Relaxed structures from a DFT study of an O vacancy near the interface of amorphous HfO2 on amorphous InGaZn4O7

They can include metastable forms and reference structures, such as a clean host or a free molecule. Learned potentials proposed many of the starting structures, and made any amorphous part.

A reaction's end (Ga11H2Hf40In11O156Zn44, charge +2), relaxed in HSE06:
264
Lattice="11 0 0 0 11 0 0 0 26.5684" pbc="T T T"
O 4.353 8.523 0.146
O 10.904 7.046 0.516
O 2.913 6.396 0.648
O 9.69 9.434 0.846
In 1.437 2.431 0.852
O 6.716 8.892 0.97
Zn 7.32 7.03 1.134
Zn 0.144 10.719 1.057
O 6.145 5.469 1.281
Zn 5.852 1.727 1.458
O 1.228 4.395 1.469
Zn 2.83 8.293 1.474
O 1.857 9.909 1.461
O 5.116 10.917 1.517
In 7.965 10.404 1.624
O 10.838 1.508 2.016
Zn 4.404 5.957 1.981
Zn 3.28 0.006 2.214
O 7.801 1.361 2.237
Zn 10.152 7.834 2.184
O 2.59 1.813 2.491
O 5.342 3.193 2.556
Zn 5.502 9.081 2.583
O 8.859 4.054 2.702
Zn 6.881 4.309 2.705
Ga 9.274 2.295 2.765
O 8.411 7.186 2.792
O 4.19 7.739 2.886
Zn 1.441 5.112 3.215
O 3.424 5.366 3.616
O 7.021 9.908 3.606
Zn 0.953 1.809 3.743
In 3.707 3.169 3.748
O 0.094 6.464 3.657
O 10.24 9.122 3.916
In 9.016 5.649 4.142
O 3.958 10.527 4.052
Zn 5.75 0.194 4.428
O 9.942 1.833 4.501
O 1.701 3.489 4.453
Zn 8.217 8.646 4.483
O 7.054 4.848 4.614
Ga 3.574 6.988 4.635
O 2.16 8.317 4.601
Zn 10.147 10.894 4.739
Ga 0.377 7.904 4.787
O 5.005 2.058 5.047
O 1.247 0.269 5.148
Ga 2.702 9.986 5.218
Zn 6.355 3.348 5.535
O 8.27 7.141 5.697
O 5.028 7.37 5.698
Zn 1.048 4.644 5.941
O 10.043 4.929 5.878
Zn 9.565 3.028 6.111
Zn 6.505 6.127 6.077
O 8.889 10.363 6.108
O 2.384 6.066 6.272
O 5.984 10.828 6.407
O 0.076 7.901 6.598
Ga 1.16 1.313 6.71
O 7.765 2.391 6.736
Zn 4.65 1.304 6.786
Zn 5.343 8.953 6.76
Ga 7.684 0.477 6.933
O 5.382 4.521 6.927
O 3.24 9.45 6.938
O 0.45 2.966 6.973
O 2.839 1.093 7.435
In 9.469 6.527 7.357
Zn 10.177 9.541 7.393
Zn 3.708 5.287 7.5
Zn 1.974 7.665 7.585
O 0.083 0.273 7.787
O 7.667 5.487 8.044
O 6.336 8.318 8.37
O 5.225 2.045 8.511
In 6.605 3.648 8.466
Ga 2.624 10.441 8.526
O 7.708 0.236 8.731
Zn 0.623 3.875 8.779
O 10.658 5.561 8.82
O 9.381 8.382 8.774
O 2.603 4.158 8.908
O 3.49 6.905 8.874
O 1.422 9.071 8.933
Zn 3.304 2.362 9.219
Zn 5.778 0.52 9.529
Ga 0.201 0.905 9.528
Zn 4.638 8.37 9.453
In 6.763 6.461 9.624
O 4.183 10.261 9.627
In 7.718 9.357 9.803
O 2.019 0.78 9.859
O 10.685 2.591 9.91
O 5.375 4.91 10.06
In 3.335 5.521 10.45
In 10.862 8.956 10.366
Zn 8.321 1.319 10.544
O 7.382 3.079 10.47
O 10.039 10.931 10.529
Ga 10.241 5.894 10.554
O 6.1 8.024 10.865
O 6.882 0.015 11.041
O 8.384 6.09 10.964
O 4.013 2.155 11.075
O 0.467 7.127 11.184
Zn 5.576 3.337 11.384
In 3.325 0.066 11.535
O 8.958 8.812 11.486
Zn 8.37 4.243 11.747
O 10.372 4.543 11.842
Zn 10.676 2.595 11.871
O 1.62 9.879 11.982
O 2.273 4.697 12.06
O 3.748 6.993 12.109
Zn 2.073 8.019 12.132
Zn 2.709 2.79 12.445
Ga 5.216 8.074 12.508
Zn 9.136 10.504 12.495
O 9.077 1.587 12.572
Zn 8.277 7.391 12.596
O 4.702 9.834 12.665
Zn 6.294 0.048 12.874
O 1.033 1.878 13.057
O 5.035 4.124 13.133
Zn 0.565 5.587 13.09
O 3.693 1.074 13.473
Zn 3.41 5.277 13.578
O 6.48 7.204 13.576
O 6.493 1.829 13.71
O 7.995 4.181 13.677
Zn 0.991 10.854 13.659
O 9.592 6.581 13.848
O 1.44 7.334 13.819
O 7.583 9.929 13.76
Zn 6.336 5.187 14.025
Ga 8.306 2.324 14.123
O 10.236 9.999 14.084
Zn 10.68 8.124 14.327
Hf 4.777 2.407 14.599
O 2.897 3.37 14.553
Zn 4.066 10.445 14.643
H 0.614 4.909 14.656
O 9.988 3.246 14.944
Hf 0.953 2.732 14.974
O 4.538 8.482 14.997
O 2.18 9.943 15.032
Hf 9.177 5.163 15.272
O 3.23 5.971 15.414
Hf 2.583 7.897 15.447
Hf 8.548 10.211 15.474
O 7.173 5.891 15.691
Hf 6.402 7.841 15.677
O 0.704 0.99 15.761
O 8.297 1.258 15.782
O 8.538 8.16 15.935
O 4.835 0.894 16.009
O 5.141 3.933 15.983
O 0.599 8.154 16.176
O 6.675 9.783 16.443
O 8.182 3.926 16.603
O 1.739 3.339 16.833
Hf 3.324 4.577 16.864
O 9.997 10.069 16.867
Hf 1.123 10.307 16.857
O 9.872 5.962 17.095
O 5.381 6.912 17.195
H 10.89 4.173 17.27
O 2.782 8.735 17.331
Hf 10.019 7.985 17.413
Hf 6.507 4.755 17.468
Hf 5.809 0.206 17.607
Hf 8.701 2.247 17.56
O 10.495 3.646 17.973
O 2.068 0.586 18.062
O 2.788 6.046 18.216
O 6.915 2.847 18.316
O 10.261 1.128 18.363
O 4.695 4.274 18.425
O 7.686 0.502 18.532
Hf 1.032 2.15 18.52
Hf 4.041 7.703 18.481
O 0.231 9.336 18.689
O 4.867 9.807 18.704
O 7.646 5.861 18.806
O 8.643 8.6 18.84
O 5.031 1.43 19.175
Hf 9.534 5.202 19.2
O 2.228 3.657 19.358
O 0.241 6.779 19.367
Hf 9.421 10.518 19.438
O 8.841 3.33 19.805
O 5.578 7.398 19.879
Hf 4.13 3.18 20.053
Hf 1.782 5.519 20.101
Hf 7.154 1.96 20.305
Hf 7.605 7.647 20.288
O 2.846 7.498 20.364
Hf 1.023 8.656 20.365
Hf 4.316 10.854 20.4
O 0.653 1.878 20.515
O 2.392 10.173 20.467
O 10.863 4.6 20.733
O 8.927 0.974 20.753
O 8.921 6.301 20.943
O 5.857 3.403 21.037
O 10.883 10.268 21.014
O 3.345 1.52 21.135
O 6.175 0.386 21.239
O 3.547 4.956 21.156
O 8.374 9.431 21.186
Hf 9.983 2.612 21.484
Hf 4.693 7.357 21.712
Hf 1.587 0.579 21.81
O 4.66 9.424 21.839
O 10.903 7.947 22.057
O 1.387 5.948 22.241
O 6.675 7.984 22.172
O 7.918 2.681 22.271
Hf 10.191 5.807 22.479
O 5.747 5.847 22.619
Hf 6.499 10.043 22.727
Hf 9.806 9.821 22.772
O 10.83 1.103 22.868
Hf 6.532 4.042 22.915
O 1.754 3.282 23.002
O 1.713 9.646 22.957
O 10.273 3.846 23.122
Hf 2.977 4.695 23.137
O 3.487 7.179 23.327
O 8.257 5.455 23.449
Hf 1.451 7.672 23.495
O 8.226 10.906 23.463
O 4.609 3.45 23.594
O 2.304 0.964 23.758
O 8.757 8.289 23.794
O 5.739 0.575 24.108
Hf 7.083 7.054 24.111
Hf 0.545 2.396 24.443
O 10.877 6.65 24.44
O 5.967 8.842 24.492
O 10.81 9.555 24.627
Hf 7.696 1.373 24.75
Hf 4.042 1.849 24.823
O 7.176 3.45 24.833
Zn 9.138 4.025 24.826
O 2.388 5.632 24.857
O 9.51 2.002 25.017
Hf 1.839 10.38 24.977
O 5.55 6.041 25.217
O 2.138 8.362 25.276
Hf 3.853 7.084 25.478
O 2.412 2.815 25.623
Hf 9.811 8.068 25.634
O 10.974 4.014 25.689
O 3.682 10.96 25.678
O 8.139 6.993 25.907
O 0.792 0.804 26.016
Hf 5.508 10.065 26.127
Zn 5.907 4.33 26.217
O 7.291 0.216 26.294
O 5.204 2.486 26.302
Hf 1.044 5.554 26.418

A reaction's end (Ga11H2Hf40In11O156Zn44, charge +2), relaxed in HSE06:
264
Lattice="11 0 0 0 11 0 0 0 26.5684" pbc="T T T"
O 4.368 8.546 0.17
O 10.923 7.053 0.514
O 2.929 6.42 0.657
In 1.428 2.441 0.848
O 9.703 9.444 0.818
O 6.742 8.918 0.933
Zn 0.163 10.717 1.045
Zn 7.324 7.049 1.108
O 6.147 5.493 1.292
Zn 5.862 1.753 1.44
O 1.257 4.405 1.473
Zn 2.838 8.306 1.471
O 1.851 9.907 1.517
In 7.977 10.455 1.538
O 5.127 10.936 1.513
O 10.835 1.516 2.005
Zn 4.403 5.963 1.979
Zn 3.289 0.017 2.207
O 7.8 1.388 2.202
Zn 10.148 7.854 2.165
O 2.584 1.82 2.484
Zn 5.528 9.095 2.535
O 5.346 3.201 2.572
Ga 9.271 2.31 2.744
O 8.855 4.069 2.692
Zn 6.878 4.324 2.702
O 8.407 7.197 2.776
O 4.223 7.754 2.884
Zn 1.436 5.116 3.223
O 3.417 5.38 3.622
O 7.03 9.932 3.571
Zn 0.948 1.807 3.732
In 3.695 3.173 3.74
O 0.079 6.454 3.65
O 10.242 9.117 3.895
O 3.946 10.528 4.049
In 9.006 5.657 4.129
Zn 5.743 0.182 4.407
Zn 8.198 8.636 4.427
O 9.924 1.832 4.482
O 1.691 3.486 4.455
O 7.046 4.846 4.619
Ga 3.6 7.014 4.593
O 2.159 8.299 4.595
Zn 10.123 10.892 4.696
Ga 0.371 7.895 4.769
O 4.979 2.043 5.039
O 1.23 0.263 5.132
Ga 2.684 9.98 5.199
Zn 6.322 3.342 5.507
O 8.248 7.149 5.674
O 5.008 7.352 5.719
Zn 1.012 4.627 5.945
O 10.01 4.919 5.869
Zn 9.528 3.02 6.085
Zn 6.49 6.112 6.084
O 8.872 10.374 6.076
O 2.324 6.035 6.315
O 5.961 10.821 6.399
O 0.049 7.891 6.574
Ga 1.13 1.296 6.695
O 7.729 2.389 6.722
Zn 4.609 1.291 6.768
Zn 5.313 8.953 6.751
Ga 7.662 0.478 6.898
O 5.332 4.484 6.917
O 3.222 9.451 6.922
O 0.401 2.938 6.964
In 9.432 6.517 7.331
Zn 10.142 9.523 7.341
O 2.803 1.087 7.445
Zn 3.666 5.255 7.498
Zn 1.933 7.617 7.574
O 0.082 0.225 7.773
O 7.603 5.484 8.017
In 6.559 3.619 8.443
O 6.294 8.306 8.371
O 5.181 2.012 8.51
Ga 2.585 10.411 8.505
O 7.707 0.225 8.695
O 9.358 8.355 8.725
Zn 0.563 3.841 8.771
O 10.599 5.53 8.798
O 2.542 4.112 8.923
O 3.459 6.863 8.887
O 1.412 9.021 8.922
Zn 3.262 2.322 9.218
Zn 4.584 8.343 9.448
Zn 5.735 0.464 9.478
Ga 0.161 0.861 9.508
In 6.686 6.416 9.616
O 4.136 10.232 9.617
In 7.692 9.317 9.74
O 1.972 0.729 9.869
O 10.627 2.538 9.893
O 5.305 4.862 10.057
In 10.838 8.906 10.323
O 7.327 3.049 10.447
Zn 8.269 1.289 10.461
In 3.258 5.477 10.45
Ga 10.171 5.869 10.524
O 10.016 10.873 10.509
O 8.315 6.049 10.948
O 6.027 7.961 10.864
O 6.847 10.95 10.972
O 3.941 2.111 11.098
O 0.409 7.085 11.169
Zn 5.517 3.291 11.374
O 8.911 8.753 11.419
In 3.25 0.01 11.53
Zn 8.324 4.207 11.723
O 10.313 4.491 11.778
Zn 10.626 2.552 11.857
O 1.565 9.791 11.998
O 2.185 4.677 12.079
O 3.67 6.924 12.142
Zn 1.974 7.922 12.193
Zn 2.603 2.767 12.393
Zn 9.099 10.455 12.407
O 9.001 1.542 12.497
Ga 5.141 8.001 12.494
Zn 8.19 7.386 12.563
O 4.602 9.756 12.635
Zn 6.189 10.905 12.768
O 0.942 1.837 13.095
O 5.028 4.105 13.133
Zn 0.398 5.53 13.076
O 3.551 0.994 13.518
O 6.295 1.728 13.523
Zn 3.393 5.309 13.565
O 6.399 7.144 13.583
O 7.527 9.853 13.642
Zn 0.939 10.825 13.619
O 8.053 4.055 13.684
O 9.538 6.57 13.776
Ga 8.027 2.198 13.935
O 1.357 7.162 13.882
Zn 6.347 5.097 14.046
O 10.184 9.965 14.022
Zn 10.633 8.099 14.304
O 2.877 3.37 14.424
Hf 4.687 2.372 14.569
Zn 3.963 10.423 14.679
O 10.838 4.283 14.753
Hf 1.056 2.756 15.013
O 4.429 8.498 15.014
O 2.042 9.985 15.108
Hf 9.129 5.294 15.351
O 3.267 5.967 15.445
Hf 8.481 10.148 15.357
O 8.359 1.238 15.532
Hf 2.495 7.885 15.524
O 7.092 5.834 15.713
Hf 6.305 7.81 15.664
O 8.473 8.079 15.835
O 0.391 1.142 15.868
O 4.841 0.886 15.991
O 5.135 3.845 15.988
O 0.488 8.18 16.161
O 8.261 3.743 16.337
O 6.631 9.762 16.344
H 0.999 5.478 16.419
O 1.935 3.243 16.825
O 9.829 10.049 16.826
Hf 0.931 10.41 16.891
Hf 3.404 4.604 16.952
H 1.139 5.85 17.047
O 9.717 5.981 17.167
O 5.355 6.95 17.205
Hf 8.847 2.094 17.411
Hf 9.904 7.986 17.391
O 2.701 8.644 17.389
Hf 6.623 4.638 17.467
Hf 5.812 0.164 17.581
O 2.015 0.611 18.01
O 10.288 3.456 18.14
O 10.346 0.954 18.332
O 2.928 6.02 18.34
O 7.712 0.463 18.383
O 7.28 2.915 18.403
O 4.843 4.223 18.442
Hf 0.994 2.228 18.491
Hf 4.061 7.718 18.524
O 0.122 9.308 18.666
O 4.857 9.809 18.678
O 7.642 5.774 18.812
O 8.506 8.591 18.754
O 5.15 1.464 19.15
Hf 9.546 5.079 19.248
O 2.289 3.673 19.331
O 0.33 6.769 19.376
Hf 9.385 10.464 19.424
O 5.601 7.401 19.899
Hf 4.163 3.191 20.082
Hf 1.817 5.524 20.15
Hf 7.633 7.63 20.292
Hf 1.036 8.654 20.322
Hf 7.19 1.993 20.358
O 8.652 3.607 20.424
O 2.864 7.512 20.427
O 2.413 10.182 20.412
Hf 4.345 10.866 20.379
O 0.688 1.906 20.508
O 8.961 1.051 20.658
O 10.951 4.583 20.741
O 9.003 6.361 20.935
O 10.927 10.283 21
O 3.385 1.519 21.107
O 5.878 3.384 21.105
O 8.518 9.377 21.097
O 6.215 0.34 21.203
O 3.593 4.939 21.188
Hf 10.062 2.619 21.511
Hf 4.723 7.368 21.727
Hf 1.603 0.562 21.786
O 4.624 9.445 21.836
O 10.97 7.945 22.037
O 6.699 8.058 22.172
O 1.417 5.93 22.274
Hf 10.209 5.809 22.488
O 7.765 2.41 22.584
O 5.816 5.875 22.614
Hf 9.83 9.773 22.741
Hf 6.396 10.088 22.792
O 10.854 1.083 22.87
O 1.756 9.654 22.943
O 1.773 3.285 23
Hf 6.565 4.029 22.977
O 10.283 3.837 23.146
Hf 2.998 4.697 23.165
O 3.52 7.17 23.338
O 8.216 10.798 23.439
O 8.28 5.426 23.451
Hf 1.492 7.678 23.484
O 4.641 3.473 23.637
O 2.323 0.972 23.741
O 8.831 8.2 23.748
O 5.69 0.547 24.121
Hf 7.107 7.055 24.082
Hf 0.565 2.397 24.442
O 10.926 6.639 24.443
O 5.938 8.816 24.508
Hf 7.762 1.419 24.612
O 10.837 9.537 24.605
Hf 4.032 1.867 24.845
O 7.206 3.485 24.929
Zn 9.16 4.042 24.884
O 2.435 5.635 24.884
O 9.55 1.991 25.021
Hf 1.851 10.388 24.951
O 5.577 6.047 25.213
O 2.173 8.378 25.267
Hf 3.895 7.109 25.486
O 2.396 2.829 25.616
Hf 9.84 8.055 25.617
O 10.988 4.016 25.709
O 3.667 10.981 25.704
O 8.157 7.003 25.892
O 0.808 0.799 26.011
Hf 5.515 10.103 26.116
O 7.275 0.261 26.222
Zn 5.914 4.346 26.238
O 5.148 2.526 26.332
Hf 1.072 5.565 26.419
